Relaxed surfaces of TlV8S2Se14 (Pm)

Miller indices refer to the conventional cell with roughly a = 12.0 Å, b = 6.8 Å, c = 8.2 Å, beta = 106.0°. A slab's termination, or an adsorbate's site, needn't be the most stable one. Unless it was free, the lattice is the bulk crystal's, which may come from another functional.

A (001) slab (4 S, 28 Se, 2 Tl and 16 V atoms, net moment 19 μB), relaxed in r2SCAN with the first 17 atoms held:
50
Lattice="6.8312 0 0 0 11.9362 0 0 0 27.8505" pbc="T T F"
Tl 0 2.469 12.766
Se 3.416 1.319 15.087
Se 1.681 4.307 15.111
Se 5.15 4.307 15.111
Se 0 7.321 15.084
Se 1.723 10.3 15.127
Se 5.109 10.3 15.127
Se 3.416 7.293 15.3
S 0 1.259 15.52
V 3.416 5.113 16.595
V 1.834 2.33 16.684
V 4.997 2.33 16.684
V 0 5.471 16.735
V 1.588 8.393 16.669
V 5.243 8.393 16.669
V 0 11.109 16.68
V 3.416 11.325 16.756
Se 1.687 1.937 7.383
Se 5.144 1.937 7.383
Se 0 5.004 7.373
Se 1.691 8.011 7.386
Se 5.141 8.011 7.386
Se 3.416 10.903 7.355
Se 3.416 4.959 7.6
S 0 10.943 7.6
V 3.416 2.732 8.8
V 1.603 6.162 8.915
V 5.228 6.162 8.915
V 0 3.103 8.984
V 3.416 8.933 8.954
V 0 9.106 8.95
V 1.806 11.803 8.979
V 5.025 11.803 8.979
S 0 0.994 10.105
Se 1.75 4 10.386
Se 5.081 4 10.386
Se 3.416 0.99 10.528
Se 0 7.027 10.544
Se 3.416 6.984 10.46
Se 1.718 9.95 10.544
Se 5.114 9.95 10.544
S 0 3.372 17.891
Se 1.69 0.346 18.215
Se 5.142 0.346 18.215
Se 1.764 6.339 18.172
Se 5.067 6.339 18.172
Se 3.416 9.312 18.16
Se 3.416 3.315 18.312
Se 0 9.294 18.34
Tl 0 4.876 20.288

A (001) slab (4 S, 28 Se, 2 Tl and 16 V atoms, net moment 19.1 μB), relaxed in r2SCAN with the first 17 atoms held:
50
Lattice="6.8312 0 0 0 11.9362 0 0 0 27.9376" pbc="T T F"
V 3.416 2.787 11.109
V 1.834 0.004 11.198
V 4.997 0.004 11.198
V 0 3.145 11.248
V 1.588 6.067 11.183
V 5.243 6.067 11.183
V 0 8.783 11.194
V 3.416 8.999 11.27
S 0 1.059 12.394
Se 1.749 4.002 12.676
Se 5.082 4.002 12.676
Se 3.416 6.976 12.684
Se 1.69 9.958 12.732
Se 5.141 9.958 12.732
Se 3.416 0.99 12.824
Se 0 6.966 12.854
Tl 0 2.469 15.084
Tl 0 0.211 7.566
Se 1.678 1.988 9.614
Se 5.153 1.988 9.614
Se 0 5.002 9.598
Se 1.724 7.971 9.641
Se 5.107 7.971 9.641
Se 3.416 10.927 9.594
Se 3.416 4.961 9.821
S 0 10.874 10.027
Se 3.416 1.304 17.393
Se 1.678 4.289 17.439
Se 5.153 4.289 17.439
Se 1.729 10.251 17.419
Se 5.103 10.251 17.419
Se 0 7.252 17.509
Se 3.416 7.225 17.568
S 0 1.234 17.816
V 1.815 2.322 18.99
V 5.016 2.322 18.99
V 3.416 5.073 18.953
V 1.694 8.362 18.998
V 5.137 8.362 18.998
V 0 11.068 18.952
V 3.416 11.32 19.034
V 0 5.319 19.152
S 0 3.312 20.27
Se 1.688 0.309 20.501
Se 5.143 0.309 20.501
Se 1.749 6.28 20.49
Se 5.082 6.28 20.49
Se 3.416 9.297 20.533
Se 3.416 3.26 20.628
Se 0 9.256 20.604

A (101) slab (4 S, 28 Se, 2 Tl and 16 V atoms, net moment 18.3 μB), relaxed in r2SCAN with the first 18 atoms held:
50
Lattice="6.8312 0 0 0 16.2578 0 0 0 26.4588" pbc="T T F"
V 3.416 6.961 11.084
Se 0 2.646 11.539
Se 3.416 2.724 11.742
Tl 0 13.535 11.835
Se 1.69 8.504 11.906
Se 5.141 8.504 11.906
V 1.588 4.347 12.415
V 5.243 4.347 12.415
Se 1.681 0.015 13.01
Se 5.15 0.015 13.01
Se 3.416 5.865 13.296
Se 0 5.938 13.449
V 3.416 1.434 13.924
V 0 1.815 13.875
Se 3.416 13.64 14.423
Se 1.749 3.252 14.717
Se 5.082 3.252 14.717
S 0 13.795 14.831
Se 1.735 10.606 7.354
Se 5.097 10.606 7.354
V 0 11.898 8.501
V 3.416 12.026 8.569
Se 3.416 7.823 8.673
Se 1.674 13.676 8.683
Se 5.157 13.676 8.683
S 0 7.979 8.973
V 1.807 9.391 9.624
V 5.024 9.391 9.624
Se 1.722 5.281 10.156
Se 5.11 5.281 10.156
S 0 10.879 10.425
Se 3.416 11.072 10.69
V 0 6.794 11.049
V 1.841 15.277 15.377
V 4.99 15.277 15.377
S 0 0.52 15.894
Se 1.708 11.057 15.968
Se 5.123 11.057 15.968
Se 3.416 0.694 16.292
V 3.416 12.825 16.798
V 0 12.699 16.869
Tl 0 3.015 17.319
Se 1.712 14.341 17.715
Se 5.12 14.341 17.715
V 1.637 10.204 18.137
V 5.195 10.204 18.137
Se 0 8.459 18.216
Se 3.416 8.568 18.246
Se 3.416 11.664 19.131
Se 0 11.685 19.231
